Relaxed point defects in C2B9N9 (Cm)

Each is one defect in a periodic cell, named by the atoms that it adds and removes. Nearby atoms may have rearranged, and its site needn't be the most stable one. Unless it was free, the lattice is the bulk crystal's, which may come from another functional.

One C vacancy (B81C17N81, charge +1, atomic moments summing to 0.7 μB), loosely relaxed in r2SCAN+rVV10:
179
Lattice="-7.5737 0 4.3074 4.9195 0 8.3872 2.4597 18.7349 4.1936" pbc="T T T"
C -0.276 0.03 1.349
N -0.292 2.454 1.396
C -0.396 1.254 1.931
B -0.471 3.666 2.188
B -0.464 6.177 2.194
N -0.77 3.512 3.596
N -0.756 6.122 3.602
N -0.744 8.67 3.606
N -4.098 2.504 3.65
C -0.921 0.222 4.308
B -4.28 1.247 4.346
B 2.414 1.248 4.272
B -0.929 2.222 4.331
B 2.439 3.758 4.279
B -0.911 4.844 4.295
B 2.45 6.267 4.287
B -0.897 7.404 4.299
B 2.449 8.775 4.294
B -0.89 9.934 4.307
B 2.441 11.28 4.298
B -0.89 12.452 4.31
B 2.428 13.777 4.305
B 2.434 16.277 4.278
B -4.241 3.758 4.356
B -4.235 6.266 4.363
C -1.195 0.029 5.691
N 2.107 1.252 5.681
N -1.209 2.39 5.733
N 2.149 3.76 5.692
N -1.198 4.904 5.699
N 2.159 6.27 5.7
N -1.187 7.429 5.708
N 2.158 8.782 5.707
N -1.182 9.944 5.718
N 2.149 11.297 5.71
N -1.182 12.456 5.722
N 2.132 13.823 5.718
N -1.192 14.967 5.722
N 2.124 16.369 5.726
N -4.572 1.251 5.759
N -4.538 3.758 5.768
N -4.529 6.266 5.776
N -4.531 8.774 5.781
C 1.999 17.602 6.343
C -1.349 1.209 6.445
B 1.984 2.504 6.39
B -1.35 3.68 6.421
B 2.007 5.015 6.399
B -1.339 6.181 6.404
B 2.01 7.526 6.406
B -1.333 8.691 6.417
B 2.005 10.038 6.411
B -1.331 11.201 6.424
B 1.992 12.553 6.415
B -1.337 13.711 6.424
B 1.975 15.074 6.431
B -1.36 16.223 6.423
B -1.378 18.731 6.425
B -4.7 2.502 6.466
B -4.682 5.013 6.475
B -4.68 7.52 6.483
B -4.684 10.026 6.488
B -4.692 12.531 6.491
C -1.62 1.21 7.794
N 1.696 2.505 7.804
N -1.635 3.726 7.826
N 1.717 5.015 7.812
N -1.628 6.209 7.816
N 1.719 7.526 7.819
N -1.624 8.705 7.83
N 1.713 10.041 7.823
N -1.623 11.21 7.836
N 1.702 12.56 7.824
N -1.631 13.717 7.837
N 1.688 15.091 7.828
N -1.657 16.224 7.834
C 1.698 17.737 7.758
N -1.679 18.731 7.834
N -4.999 2.504 7.878
N -4.979 5.012 7.887
N -4.974 7.521 7.895
N -4.977 10.029 7.901
N -4.988 12.535 7.905
N -4.997 15.026 7.909
B 1.53 1.248 8.502
B -1.779 2.5 8.533
B 1.56 3.759 8.51
B -1.78 4.978 8.523
B 4.899 4.975 8.461
B 1.57 6.27 8.517
B -1.776 7.459 8.531
B 4.907 7.459 8.467
B 1.567 8.782 8.523
B -1.773 9.958 8.538
B 4.913 9.958 8.468
B 1.559 11.295 8.525
B -1.776 12.463 8.541
B 4.912 12.462 8.468
B 1.547 13.813 8.524
B -1.793 14.97 8.539
B 4.896 14.971 8.465
B 1.543 16.368 8.501
B -1.827 17.479 8.536
B 4.868 17.481 8.463
N 1.244 1.251 9.917
N -2.066 2.457 9.939
N 1.277 3.759 9.925
N 4.599 4.916 9.882
N -2.07 4.963 9.932
N 1.279 6.268 9.931
N 4.612 7.433 9.881
N -2.068 7.458 9.946
N 1.275 8.778 9.935
N 4.621 9.946 9.881
N 1.268 11.29 9.937
N 4.621 12.458 9.881
N 1.259 13.805 9.933
N 4.608 14.968 9.879
N 1.255 16.33 9.923
N -2.118 17.479 9.949
N 4.572 17.477 9.875
N -2.066 9.959 9.952
N -2.069 12.465 9.954
N -2.084 14.972 9.953
C -2.194 1.221 10.572
B 1.109 2.503 10.623
B -2.22 3.726 10.637
B 1.128 5.014 10.631
B -2.222 6.212 10.65
B 1.127 7.522 10.636
B 4.467 8.69 10.583
B 1.122 10.03 10.639
B 4.472 11.2 10.584
B 1.114 12.539 10.639
B 4.467 13.712 10.582
B 1.107 15.042 10.642
B 4.444 16.224 10.58
C 1.125 17.528 10.586
B 4.42 18.731 10.579
B -2.217 8.709 10.656
B -2.217 11.211 10.658
B -2.225 13.717 10.658
B -2.247 16.227 10.656
B -2.263 18.732 10.656
C -2.481 1.216 11.941
N -2.516 3.755 12.034
N 0.836 5.012 12.044
N 0.834 7.519 12.049
N 4.18 11.194 11.996
N 4.176 13.71 11.995
N 0.818 15.009 12.046
N 4.153 16.222 11.993
C 0.846 17.524 11.969
N 4.13 18.731 11.991
N -2.518 6.214 12.066
N -2.511 8.707 12.071
N 0.829 10.024 12.052
N -2.51 11.211 12.072
N 0.822 12.524 12.052
N -2.517 13.717 12.071
N -2.544 16.225 12.068
N -2.554 18.733 12.068
C -2.629 0.009 12.622
B -2.647 2.505 12.668
B 4.016 14.966 12.695
B 0.678 16.246 12.736
B 3.985 17.479 12.693
C 0.703 18.722 12.659
B 0.681 8.771 12.755
B 0.675 11.271 12.758
B 0.669 13.762 12.757
N 3.7 17.477 14.108
C 0.414 18.732 14.067
N 0.383 11.281 14.172
N 0.376 13.788 14.171
N 0.383 16.289 14.157
C 0.256 17.517 14.789
B 0.222 15.03 14.885
C -0.035 17.527 16.169

One C vacancy (B81C17N81, charge -1, atomic moments summing to 0.5 μB), loosely relaxed in r2SCAN+rVV10:
179
Lattice="-7.5737 0 4.3074 4.9195 0 8.3872 2.4597 18.7349 4.1936" pbc="T T T"
C -0.268 0.104 1.445
N -0.255 2.501 1.367
C -0.398 1.355 2.104
B -0.465 3.694 2.139
B -3.856 -0.002 2.23
B -0.469 6.176 2.183
N -0.777 3.443 3.504
B -0.751 1.707 3.606
N -4.128 2.504 3.649
N -0.76 6.083 3.589
N -0.74 8.654 3.595
C -7.551 0.052 4.317
C -0.909 0.217 4.315
B 2.395 1.249 4.273
B 2.41 3.754 4.278
B -0.905 4.728 4.27
B 2.431 6.263 4.287
B -0.895 7.363 4.283
B 2.446 8.775 4.297
B -0.884 9.919 4.293
B 2.45 11.286 4.307
B -0.887 12.449 4.299
B 2.44 13.792 4.319
B 2.44 16.297 4.32
B -4.283 1.249 4.351
B -4.251 3.753 4.359
B -4.243 6.262 4.365
C -1.156 0.045 5.712
N 2.097 1.251 5.683
N 2.119 3.761 5.69
N -1.16 4.865 5.696
N 2.14 6.272 5.7
N -1.184 7.409 5.693
N 2.155 8.784 5.711
N -1.176 9.935 5.705
N 2.158 11.301 5.72
N -1.178 12.452 5.712
N 2.147 13.826 5.731
N -1.202 14.966 5.715
N 2.142 16.372 5.746
N -4.571 1.251 5.764
N -1.025 2.386 5.834
N -4.55 3.76 5.77
N -4.539 6.268 5.777
N -4.532 8.777 5.786
B 1.936 0 6.383
B 1.933 2.502 6.384
B 1.975 5.01 6.395
B -1.322 6.138 6.378
B 1.997 7.523 6.407
B -1.328 8.672 6.395
B 2.008 10.04 6.416
B -1.324 11.195 6.409
B 2.004 12.563 6.425
B -1.337 13.713 6.415
B 1.992 15.097 6.442
B -1.372 16.228 6.417
C 2.008 17.636 6.396
B -4.729 0 6.465
C -1.26 1.257 6.475
B -4.706 2.501 6.471
B -1.264 3.624 6.458
B -4.695 5.008 6.477
B -4.687 7.518 6.484
B -4.681 10.03 6.494
B -4.686 12.541 6.503
C -1.6 1.213 7.844
N 1.66 2.506 7.802
N 1.685 5.016 7.809
N -1.619 6.202 7.801
N 1.706 7.528 7.82
N -1.619 8.702 7.81
N 1.716 10.041 7.829
N -1.616 11.208 7.823
N 1.712 12.559 7.836
N -1.628 13.716 7.828
N 1.701 15.082 7.844
N -1.666 16.224 7.83
C 1.703 17.702 7.781
N -1.691 18.732 7.834
N -5.012 2.505 7.88
N -1.615 3.73 7.863
N -4.998 5.014 7.887
N -4.983 7.523 7.897
N -4.973 10.032 7.908
N -4.978 12.539 7.918
N -4.989 15.037 7.931
B 4.899 4.995 8.439
C -1.76 0.003 8.495
B 1.496 1.25 8.501
B 1.523 3.755 8.507
B -1.778 4.973 8.526
B 1.548 6.266 8.517
B -1.772 7.45 8.507
B 4.906 7.47 8.456
B 1.563 8.781 8.526
B -1.767 9.954 8.52
B 4.919 9.963 8.457
B 1.565 11.298 8.533
B -1.77 12.464 8.529
B 4.917 12.467 8.458
B 1.557 13.82 8.538
B -1.794 14.975 8.532
B 4.888 14.976 8.457
B 1.551 16.364 8.524
B -1.833 17.484 8.535
B 4.848 17.484 8.459
B -1.766 2.498 8.566
N 4.602 4.958 9.842
C -2.058 0.005 9.908
N 1.215 1.252 9.917
N 1.24 3.76 9.922
N -2.083 4.98 9.931
N 1.26 6.27 9.932
N 4.612 7.445 9.869
N -2.07 7.468 9.924
N 1.271 8.781 9.94
N 4.627 9.95 9.871
N -2.059 9.964 9.936
N 1.273 11.293 9.945
N -2.062 12.466 9.943
N 4.624 12.459 9.872
N 1.263 13.808 9.949
N -2.085 14.972 9.946
N 4.598 14.968 9.872
N 1.258 16.331 9.946
N -2.124 17.479 9.948
N 4.552 17.477 9.871
N -2.075 2.463 9.969
C -2.203 1.226 10.605
B 1.085 2.502 10.625
B -2.23 3.737 10.641
B 1.107 5.009 10.632
B -2.229 6.224 10.636
B 1.118 7.521 10.639
B -2.215 8.712 10.638
B 4.471 8.689 10.573
B 1.123 10.034 10.646
B -2.21 11.215 10.645
B 4.478 11.202 10.574
B -2.222 13.722 10.649
B 4.464 13.716 10.574
B 4.425 16.229 10.573
C 1.137 17.556 10.609
B 1.119 12.547 10.65
B 1.109 15.062 10.658
B -2.255 16.232 10.651
C -2.48 1.234 11.975
N -2.52 3.778 12.025
N 0.819 5.013 12.045
N -2.522 6.239 12.046
N 4.186 11.187 11.986
N 4.172 13.707 11.987
N 4.131 16.22 11.986
C 0.849 17.531 11.993
N 4.102 18.732 11.988
N 0.827 7.522 12.052
N -2.508 8.719 12.055
N 0.831 10.028 12.06
N -2.502 11.215 12.06
N 0.826 12.53 12.065
N -2.516 13.719 12.062
N 0.817 15.015 12.067
N -2.557 16.225 12.062
N -2.567 18.732 12.068
B -2.637 2.527 12.685
B 4.005 14.969 12.687
B 3.957 17.482 12.688
B 0.68 8.772 12.759
B 0.68 11.279 12.766
B 0.671 13.776 12.774
B 0.674 16.266 12.761
N 3.672 17.477 14.102
N 0.388 11.286 14.181
N 0.378 13.796 14.19
N 0.377 16.303 14.189
C 0.245 17.54 14.843
B 0.224 15.051 14.907
C -0.04 17.559 16.226

One C vacancy (B81C17N81, charge -3, atomic moments summing to 0.6 μB), loosely relaxed in r2SCAN+rVV10:
179
Lattice="-7.5737 0 4.3074 4.9195 0 8.3872 2.4597 18.7349 4.1936" pbc="T T T"
N 0.755 2.786 1.691
B -0.515 6.224 2.203
B 0.003 3.792 2.319
N -4.131 2.499 3.647
N -0.776 6.24 3.625
N -0.779 8.732 3.618
N -0.472 3.767 3.703
C 0.122 1.214 3.968
B 1.824 1.247 4.142
B 2.432 16.257 4.239
C -0.567 0.025 4.328
B 2.421 3.697 4.251
B -0.855 4.978 4.342
B 2.475 6.228 4.263
B -0.929 7.474 4.325
B 2.455 8.745 4.26
B -0.908 9.979 4.321
B 2.454 11.255 4.26
B -0.897 12.486 4.318
B 2.465 13.757 4.264
B -4.371 1.24 4.357
B -0.538 2.5 4.419
B -4.221 3.743 4.37
B -4.169 6.245 4.354
C 1.934 18.666 5.522
C -1.142 0.017 5.657
N -4.803 1.234 5.703
N 1.989 1.243 5.684
N -1.2 2.469 5.722
N 2.16 3.743 5.695
N -4.537 3.765 5.75
N -1.244 4.977 5.733
N 2.165 6.249 5.68
N -1.213 7.477 5.742
N 2.149 8.755 5.672
N -1.191 9.976 5.738
N 2.154 11.262 5.671
N -1.188 12.475 5.732
N 2.163 13.772 5.673
N -1.206 14.974 5.727
N 2.146 16.293 5.668
N -4.438 6.263 5.768
N -4.506 8.761 5.753
B -4.858 0.009 6.442
B 1.898 0.01 6.38
C -1.347 1.231 6.374
B -5.279 2.531 6.361
B 1.967 2.472 6.386
B -1.431 3.715 6.424
B 2.02 4.975 6.384
B -1.392 6.214 6.441
B 2.002 7.49 6.374
B -1.35 8.721 6.443
B 1.997 10.007 6.372
B -1.336 11.229 6.438
B 2.005 12.525 6.374
B -1.341 13.735 6.433
B 2.005 15.054 6.375
B -1.361 16.239 6.431
C 2.035 17.587 6.356
B -1.369 18.732 6.443
B -4.626 4.98 6.46
B -4.633 7.498 6.462
B -4.671 10.009 6.453
B -4.674 12.521 6.453
C -1.683 1.221 7.729
N 1.699 2.495 7.815
N -1.75 3.754 7.822
N 1.721 4.999 7.803
N 1.702 7.504 7.788
N 1.7 10.008 7.785
N 1.703 12.512 7.785
N -1.629 13.723 7.846
N 1.702 15.012 7.788
N -1.645 16.223 7.842
C 1.862 17.566 7.768
N -1.653 18.726 7.846
N -5.166 2.505 7.855
N -4.939 4.999 7.875
N -1.689 6.226 7.858
N -4.949 7.503 7.871
N -1.643 8.723 7.857
N -4.969 10.003 7.865
N -1.628 11.223 7.852
N -4.962 12.501 7.866
N -4.955 14.987 7.867
C -1.814 0.009 8.418
B 4.802 17.509 8.437
B 1.532 1.241 8.516
B -1.871 2.495 8.497
B 1.578 3.734 8.512
B 4.879 4.935 8.494
B 1.567 6.24 8.496
B 4.854 7.456 8.474
B 1.552 8.751 8.487
B 4.889 9.97 8.473
B 1.553 11.264 8.485
B 4.912 12.483 8.473
B 1.555 13.777 8.483
B -1.78 14.988 8.549
B 4.908 14.995 8.468
B 1.583 16.288 8.487
B -1.812 17.489 8.549
B -1.871 4.966 8.56
B -1.815 7.466 8.56
B -1.785 9.972 8.557
B -1.776 12.481 8.552
C 4.471 1.103 8.827
B 5.106 2.504 8.778
C -2.028 0.045 9.843
N 1.246 1.245 9.929
N -2.045 2.439 9.933
N 1.293 3.747 9.926
N 4.589 4.992 9.91
N 1.287 6.255 9.912
N 4.538 7.485 9.879
N 1.264 8.76 9.902
N 4.594 9.979 9.886
N 1.264 11.266 9.9
N 4.618 12.478 9.886
N 1.267 13.775 9.9
N 4.606 14.98 9.882
N 1.267 16.291 9.906
N -2.118 17.473 9.948
N 4.516 17.479 9.869
N -2.15 4.939 9.982
N -2.111 7.459 9.972
N -2.081 9.967 9.969
N -2.066 12.471 9.965
N -2.059 14.973 9.962
C -2.025 1.241 10.614
B 1.112 2.488 10.64
B 1.166 4.991 10.627
B 1.135 7.5 10.611
B 4.422 8.726 10.588
B 1.117 10.012 10.603
B 4.459 11.232 10.589
B 1.118 12.526 10.602
B 4.463 13.742 10.585
B 1.115 15.039 10.61
B 4.419 16.253 10.576
C 1.11 17.536 10.557
B -2.269 3.66 10.71
B -2.281 6.191 10.676
B -2.247 8.71 10.671
B -2.224 11.224 10.668
B -2.211 13.735 10.666
B -2.237 16.245 10.661
C 0.805 17.53 11.924
N 0.909 5.007 12.04
N 0.865 7.51 12.027
N 0.832 10.009 12.018
N 4.169 11.229 12.004
N 0.83 12.508 12.018
N 4.167 13.727 11.999
N 0.827 14.996 12.019
N 4.125 16.227 11.994
N -2.712 18.714 12.027
N 4.095 18.726 12
N -2.554 3.661 12.122
N -2.574 6.204 12.085
N -2.549 8.717 12.08
N -2.519 11.222 12.08
N -2.503 13.724 12.079
N -2.524 16.225 12.073
C 7.066 18.595 12.532
B 0.701 8.753 12.726
B 0.683 11.26 12.721
B 0.682 13.762 12.722
B 4.003 14.991 12.7
B 0.673 16.259 12.7
B 3.961 17.489 12.7
N 0.393 11.264 14.135
N 0.394 13.772 14.136
N 0.4 16.294 14.122
N 3.676 17.475 14.113
B 0.246 15.037 14.847
C 0.254 17.548 14.751
C -0.12 17.499 16.094

One N vacancy (B81C18N80, charge +1), loosely relaxed in r2SCAN+rVV10:
179
Lattice="-7.5737 0 4.3074 4.9195 0 8.3872 2.4597 18.7349 4.1936" pbc="T T T"
C -0.25 0.001 1.422
N -0.278 2.456 1.495
C -0.405 1.22 2.144
B -3.859 0.001 2.228
B -0.446 3.727 2.21
B -0.453 6.236 2.203
C -0.69 1.214 3.533
N -4.156 0.001 3.647
N -0.738 3.75 3.616
N -0.746 6.242 3.615
N -0.743 8.743 3.615
N -4.129 2.487 3.654
C -0.84 0.001 4.219
B 2.354 1.23 4.25
C -7.539 0.002 4.291
B -4.31 1.237 4.349
B -0.877 2.501 4.302
B -4.259 3.743 4.347
B 2.42 3.73 4.274
B -0.896 4.999 4.319
B 2.448 6.237 4.279
B -0.895 7.495 4.319
B 2.452 8.74 4.28
B -0.892 9.994 4.319
B 2.45 11.241 4.28
B -0.893 12.494 4.317
B 2.449 13.738 4.28
B 2.465 16.237 4.263
B -4.238 6.243 4.354
N 2.081 1.222 5.64
C -1.152 0.002 5.65
N -1.179 2.457 5.723
N 2.135 3.735 5.678
N -1.189 4.975 5.73
N 2.157 6.238 5.689
N -1.188 7.486 5.731
N 2.16 8.744 5.692
N -1.184 9.992 5.731
N 2.158 11.25 5.692
N -1.184 12.495 5.729
N 2.159 13.762 5.692
N -1.2 14.999 5.725
N 2.181 16.281 5.688
N -4.624 1.234 5.787
N -4.555 3.739 5.763
N -4.531 6.239 5.768
N -4.529 8.744 5.768
C 2.054 17.517 6.337
B 1.922 0.001 6.388
C -1.314 1.22 6.371
B 1.963 2.491 6.37
B -1.339 3.727 6.44
B 1.999 4.993 6.392
B -1.34 6.236 6.435
B 2.01 7.494 6.395
B -1.336 8.741 6.435
B 2.009 9.996 6.396
B -1.334 11.243 6.435
B 2.006 12.501 6.396
B -1.34 13.745 6.429
B 2.013 15.01 6.402
B -1.372 16.246 6.43
B -4.788 0.002 6.467
B -4.737 2.503 6.454
B -4.691 4.994 6.469
B -4.68 7.493 6.471
B -4.68 9.996 6.473
B -4.683 12.501 6.472
C 1.769 17.523 7.726
N 1.645 0.001 7.787
C -1.615 1.214 7.755
N 1.676 2.488 7.782
N -1.637 3.75 7.845
N 1.71 4.988 7.803
N -1.633 6.242 7.846
N 1.719 7.492 7.807
N -1.628 8.743 7.847
N 1.717 9.995 7.808
N -1.626 11.246 7.847
N 1.713 12.496 7.807
N -1.633 13.748 7.844
N 1.721 14.988 7.809
N -1.67 16.249 7.849
N -5.033 2.454 7.862
N -4.984 4.976 7.88
N -4.972 7.486 7.883
N -4.972 9.992 7.884
N -4.975 12.494 7.884
N -4.974 14.987 7.885
C -1.761 0.001 8.443
B 4.813 17.506 8.444
B 1.503 1.248 8.497
B -1.776 2.5 8.531
B 4.925 2.5 8.457
B 1.547 3.739 8.501
B 4.909 5 8.475
B 1.567 6.243 8.509
B 4.91 7.496 8.475
B 1.568 8.744 8.512
B 4.912 9.997 8.475
B 1.564 11.243 8.511
B -1.779 12.495 8.548
B 4.908 12.501 8.472
B 1.563 13.738 8.512
B -1.8 14.995 8.543
B 4.879 15.007 8.469
B 1.582 16.236 8.496
B -1.85 17.5 8.543
B -1.784 4.999 8.55
B -1.78 7.495 8.551
B -1.777 9.994 8.551
N 4.541 17.515 9.835
C -2.054 0.001 9.879
N 1.215 1.247 9.91
N 1.259 3.738 9.918
N 4.62 4.975 9.887
N 1.276 6.241 9.921
N 4.618 7.487 9.887
N 1.276 8.745 9.924
N 4.62 9.994 9.886
N 1.272 11.252 9.923
N 4.618 12.499 9.883
N 1.27 13.763 9.923
N 4.595 15.004 9.874
N 1.28 16.281 9.916
N -2.072 2.456 9.953
N -2.076 4.975 9.961
N -2.072 7.487 9.963
N -2.069 9.994 9.963
N -2.072 12.498 9.962
N -2.095 14.999 9.958
N -2.165 17.505 9.981
C -2.201 1.219 10.603
B 1.088 2.49 10.622
B 1.12 4.992 10.622
B 1.127 7.494 10.626
B 4.469 8.741 10.59
B 1.124 9.997 10.628
B 4.47 11.244 10.59
B 1.12 12.502 10.628
B 4.461 13.744 10.586
B 1.12 15.011 10.633
B -2.277 16.236 10.648
B 4.423 16.247 10.566
C 1.145 17.518 10.565
B -2.223 3.726 10.671
B -2.223 6.236 10.666
B -2.22 8.741 10.667
B -2.22 11.244 10.666
B -2.232 13.743 10.663
C 0.845 17.523 11.949
C -2.481 1.214 11.991
N 0.827 4.99 12.037
N 0.834 7.491 12.039
N 0.832 9.994 12.04
N 4.179 11.245 12.001
N 0.827 12.495 12.04
N 4.171 13.748 11.996
N 0.823 14.988 12.039
N 4.136 16.249 11.978
N -2.514 3.75 12.078
N -2.515 6.243 12.078
N -2.513 8.745 12.078
N -2.513 11.25 12.078
N -2.524 13.762 12.074
N -2.574 16.283 12.056
B 0.683 8.743 12.743
B 0.68 11.243 12.743
B 0.676 13.738 12.744
B 4.008 14.997 12.695
B 0.683 16.237 12.725
B 3.963 17.49 12.692
N 0.388 16.281 14.146
N 3.675 17.49 14.105
N 0.388 11.25 14.155
N 0.384 13.762 14.155
C 0.259 17.518 14.796
B 0.237 15.011 14.865
C -0.021 17.523 16.184

One N vacancy (B81C18N80, charge -1), loosely relaxed in r2SCAN+rVV10:
179
Lattice="-7.5737 0 4.3074 4.9195 0 8.3872 2.4597 18.7349 4.1936" pbc="T T T"
C -0.26 0.05 1.416
N -0.264 2.538 1.485
C -0.409 1.294 2.139
B -0.383 3.897 2.117
B -0.424 6.047 2.104
C -0.703 1.257 3.523
N -4.12 2.495 3.641
N -0.712 3.802 3.565
N -0.735 6.176 3.557
N -0.737 8.695 3.606
C -0.856 0.045 4.21
C -7.538 0.023 4.303
B -4.291 1.241 4.341
B 2.394 1.243 4.265
B -0.867 2.551 4.267
B -4.265 3.746 4.347
B 2.423 3.748 4.27
B -0.888 4.987 4.321
B 2.437 6.25 4.273
B -4.258 6.251 4.349
B -0.887 7.428 4.274
B 2.449 8.757 4.273
B -0.888 9.945 4.312
B 2.451 11.264 4.274
B -0.891 12.458 4.309
B 2.447 13.768 4.276
B 2.459 16.269 4.264
C -1.157 0.035 5.643
N 2.104 1.243 5.678
N -1.175 2.486 5.711
N 2.137 3.749 5.685
N -1.19 4.969 5.737
N 2.15 6.256 5.688
N -1.186 7.446 5.707
N 2.16 8.763 5.688
N -1.184 9.952 5.727
N 2.159 11.273 5.687
N -1.184 12.458 5.722
N 2.154 13.788 5.688
N -1.202 14.965 5.719
N 2.163 16.318 5.686
N -4.582 1.242 5.753
N -4.547 3.746 5.759
N -4.551 6.257 5.759
N -4.529 8.764 5.763
C 2.036 17.568 6.339
C -1.311 1.249 6.37
B 1.973 2.493 6.386
B -1.343 3.73 6.448
B 1.985 4.999 6.389
B -1.347 6.213 6.439
B 2.007 7.506 6.391
B -1.336 8.693 6.424
B 2.012 10.015 6.391
B -1.332 11.207 6.428
B 2.006 12.528 6.39
B -1.341 13.715 6.423
B 2.005 15.05 6.395
B -1.373 16.225 6.418
B -1.397 18.727 6.418
B -4.718 2.494 6.458
B -4.739 4.998 6.455
B -4.694 7.504 6.462
B -4.679 10.014 6.466
B -4.681 12.525 6.467
C 1.743 17.558 7.718
C -1.603 1.243 7.764
N 1.672 2.496 7.796
N 1.667 5.002 7.793
N 1.711 7.507 7.803
N -1.629 8.704 7.847
N 1.72 10.014 7.803
N -1.624 11.211 7.842
N 1.713 12.52 7.802
N -1.633 13.715 7.836
N 1.71 15.017 7.802
N -1.668 16.219 7.83
N -1.688 18.724 7.829
N -5.012 2.496 7.872
N -1.642 3.754 7.861
N -4.988 5.002 7.88
N -1.644 6.224 7.859
N -4.983 7.508 7.877
N -4.972 10.013 7.879
N -4.975 12.518 7.88
N -4.976 15.012 7.882
C -1.746 0.028 8.448
B 1.509 1.241 8.496
B 4.934 2.501 8.463
B 1.528 3.748 8.502
B 1.546 6.25 8.504
B 4.937 7.469 8.485
B 1.568 8.757 8.506
B -1.773 9.958 8.546
B 4.928 9.958 8.477
B 1.568 11.265 8.505
B -1.777 12.465 8.543
B 4.915 12.46 8.468
B 1.561 13.77 8.505
B -1.799 14.972 8.537
B 4.89 14.969 8.461
B 1.568 16.275 8.49
B -1.839 17.478 8.532
B 4.849 17.478 8.456
B -1.781 2.517 8.561
B -1.799 4.987 8.578
B -1.788 7.46 8.573
B 4.853 4.987 8.701
C -2.041 0.02 9.882
N 1.213 1.242 9.907
N 1.216 3.748 9.909
N 1.233 6.256 9.911
N 4.649 7.396 9.878
N 1.273 8.762 9.918
N 4.634 9.931 9.887
N 1.277 11.272 9.918
N 4.622 12.448 9.881
N 1.269 13.786 9.917
N 4.599 14.961 9.874
N 1.272 16.31 9.912
N -2.131 17.472 9.944
N 4.555 17.47 9.868
N -2.075 2.479 9.992
N -2.091 4.966 9.997
N -2.075 7.45 9.996
N -2.061 9.96 9.96
N -2.068 12.464 9.957
N -2.089 14.969 9.951
C -2.194 1.232 10.612
B 1.08 2.494 10.614
B 1.094 4.999 10.617
B 1.113 7.504 10.62
B 4.486 8.654 10.585
B 1.128 10.014 10.621
B 4.477 11.188 10.586
B 1.124 12.526 10.62
B 4.462 13.707 10.579
B 1.118 15.044 10.625
B 4.43 16.221 10.573
C 1.143 17.555 10.566
B -2.282 18.728 10.65
B 4.409 18.726 10.574
B -2.242 3.744 10.748
B -2.232 6.196 10.736
B -2.21 8.709 10.675
B -2.212 11.211 10.662
B -2.226 13.719 10.657
B -2.26 16.227 10.651
C -2.475 1.232 11.997
N 0.806 5.002 12.03
N 0.825 7.508 12.033
N 0.837 10.013 12.034
N 4.182 11.201 11.998
N 0.832 12.516 12.033
N 4.171 13.71 11.992
N 0.827 15.009 12.033
N 4.137 16.217 11.986
C 0.855 17.549 11.95
N 4.117 18.724 11.985
N -2.49 8.719 12.083
N -2.502 11.211 12.075
N -2.518 13.712 12.071
N -2.554 16.219 12.064
N -2.575 18.725 12.061
N -2.535 3.776 12.171
N -2.515 6.203 12.163
B 0.682 8.757 12.737
B 0.685 11.263 12.737
B 0.679 13.764 12.738
B 4.006 14.969 12.692
B 0.686 16.264 12.724
B 3.969 17.476 12.688
N 0.392 11.271 14.15
N 0.387 13.782 14.15
N 0.395 16.298 14.144
N 3.673 17.471 14.099
C 0.266 17.541 14.806
B 0.238 15.039 14.86
C -0.019 17.545 16.187
